Relaxed crystal structures

KBiCdO4 (P21/m), relaxed in r2SCAN+rVV10:
{"group": "P2_1/m", "cell": {"a": 5.777, "b": 6.59, "c": 6.587, "beta": 107.25}, "sites": [["Bi", "2a", 0, 0, 0], ["Cd", "2e", 0.4855, 0.25, -0.0328], ["K", "2e", 0.6636, 0.25, 0.4835], ["O", "4f", 0.3603, 0.0079, 0.1772], ["O", "2e", 0.9043, 0.25, 0.1741], ["O", "2e", 0.0754, 0.25, 0.8129]]}

Bi2CdMnO6 (R3), relaxed in r2SCAN+rVV10:
{"group": "R3", "cell": {"a": 5.815, "c": 13.344}, "sites": [["Bi", "3a", 0, 0, 0.113], ["Bi", "3a", 0, 0, 0.84], ["Cd", "3a", "1/3", "2/3", 0.0505], ["Mn", "3a", "2/3", "1/3", -0.0527], ["O", "9b", 0.4032, 0.0826, 0.0384], ["O", "9b", 0.4237, 0.3824, 0.8678]]}

AgBiCdO4 (P2/m), relaxed in r2SCAN+rVV10:
{"group": "P2/m", "cell": {"a": 5.911, "b": 3.264, "c": 6.97, "beta": 115.94}, "sites": [["Bi", "1a", 0, 0, 0], ["Cd", "1e", 0.5, 0.5, 0], ["Ag", "1c", 0, 0, 0.5], ["O", "2m", 0.7836, 0, 0.1718], ["O", "2n", 0.2356, 0.5, 0.1775]]}

AgBiCdO4 (P2/m), no spin, relaxed in r2SCAN+rVV10:
{"group": "P2/m", "cell": {"a": 5.873, "b": 3.297, "c": 6.081, "beta": 111.55}, "sites": [["Ag", "1a", 0, 0, 0], ["Bi", "1f", 0, 0.5, 0.5], ["Cd", "1g", 0.5, 0, 0.5], ["O", "2m", 0.2155, 0, 0.7025], ["O", "2n", 0.228, 0.5, 0.307]]}

Bi2CdO6 (P-31m), relaxed in r2SCAN+rVV10:
{"group": "P-31m", "cell": {"a": 5.754, "c": 4.569}, "sites": [["Cd", "1a", 0, 0, 0], ["Bi", "2c", "1/3", "2/3", 0], ["O", "6k", 0.3554, 0, 0.2322]]}

KBi2CdO6 (P-1), relaxed in r2SCAN+rVV10:
{"group": "P-1", "cell": {"a": 5.919, "b": 9.973, "c": 6.666, "alpha": 90.91, "beta": 108.77, "gamma": 89.92}, "sites": [["Bi", "1a", 0, 0, 0], ["Bi", "2i", 0.0016, 0.3285, 0.0102], ["Bi", "1e", 0.5, 0.5, 0], ["Cd", "2i", 0.4783, 0.159, 0.9579], ["K", "2i", 0.656, 0.1808, 0.4819], ["O", "2i", 0.3606, 0.0081, 0.1736], ["O", "2i", 0.3656, 0.3262, 0.1589], ["O", "2i", 0.357, 0.6702, 0.1711], ["O", "2i", 0.9112, 0.1659, 0.1771], ["O", "2i", 0.9183, 0.5028, 0.1708], ["O", "2i", 0.9331, 0.8364, 0.1833]]}

CsBi2CdO6 (P-1), relaxed in r2SCAN+rVV10:
{"group": "P-1", "cell": {"a": 5.934, "b": 9.995, "c": 7.38, "alpha": 91.16, "beta": 106.35, "gamma": 90.04}, "sites": [["Bi", "1a", 0, 0, 0], ["Bi", "2i", 0.0017, 0.3284, 0.0073], ["Bi", "1e", 0.5, 0.5, 0], ["Cd", "2i", 0.487, 0.1595, 0.975], ["Cs", "2i", 0.6606, 0.1897, 0.485], ["O", "2i", 0.3509, 0.0064, 0.1521], ["O", "2i", 0.3561, 0.3296, 0.1444], ["O", "2i", 0.349, 0.6707, 0.1488], ["O", "2i", 0.9085, 0.1671, 0.1597], ["O", "2i", 0.9106, 0.5031, 0.1534], ["O", "2i", 0.9193, 0.8361, 0.1617]]}

CsBi2CdO6 (P2), no spin, relaxed in r2SCAN+rVV10:
{"group": "P2", "cell": {"a": 5.795, "b": 10.11, "c": 7.067, "beta": 90.05}, "sites": [["Cs", "1a", 0, 0, 0], ["Cs", "1c", 0.5, 0.4945, 0], ["Bi", "1b", 0, 0.329, 0.5], ["Bi", "1b", 0, 0.6673, 0.5], ["Bi", "1d", 0.5, 0.1605, 0.5], ["Bi", "1d", 0.5, 0.8302, 0.5], ["Cd", "1b", 0, 0.9966, 0.5], ["Cd", "1d", 0.5, 0.4939, 0.5], ["O", "2e", 0.1557, 0.5187, 0.6567], ["O", "2e", 0.1779, 0.822, 0.6529], ["O", "2e", 0.1916, 0.1584, 0.6541], ["O", "2e", 0.3241, 0.6808, 0.343], ["O", "2e", 0.3488, 0.3118, 0.3377], ["O", "2e", 0.3586, 0.9898, 0.3429]]}

KBiCdO4 (P2/m), no spin, relaxed in r2SCAN+rVV10:
{"group": "P2/m", "cell": {"a": 5.894, "b": 3.372, "c": 11.148, "beta": 110.07}, "sites": [["K", "1a", 0, 0, 0], ["K", "1e", 0.5, 0.5, 0], ["Bi", "2m", 0.8586, 0, 0.292], ["Cd", "2n", 0.3742, 0.5, 0.3093], ["O", "2m", 0.2209, 0, 0.3847], ["O", "2n", 0.7802, 0.5, 0.3882], ["O", "2m", 0.4881, 0, 0.1832], ["O", "2n", 0.9292, 0.5, 0.1727]]}

Bi2Cd2Zr3S11 (P-3m1), relaxed in r2SCAN+rVV10:
{"group": "P-3m1", "cell": {"a": 3.794, "c": 33.476}, "sites": [["S", "1a", 0, 0, 0], ["Cd", "2d", "1/3", "2/3", 0.0473], ["S", "2d", "2/3", "1/3", 0.0935], ["Bi", "2c", 0, 0, 0.1522], ["S", "2d", "1/3", "2/3", 0.1984], ["S", "2d", "2/3", "1/3", 0.2864], ["Zr", "2c", 0, 0, 0.3278], ["S", "2d", "1/3", "2/3", 0.3692], ["S", "2d", "2/3", "1/3", 0.4586], ["Zr", "1b", 0, 0, 0.5]]}
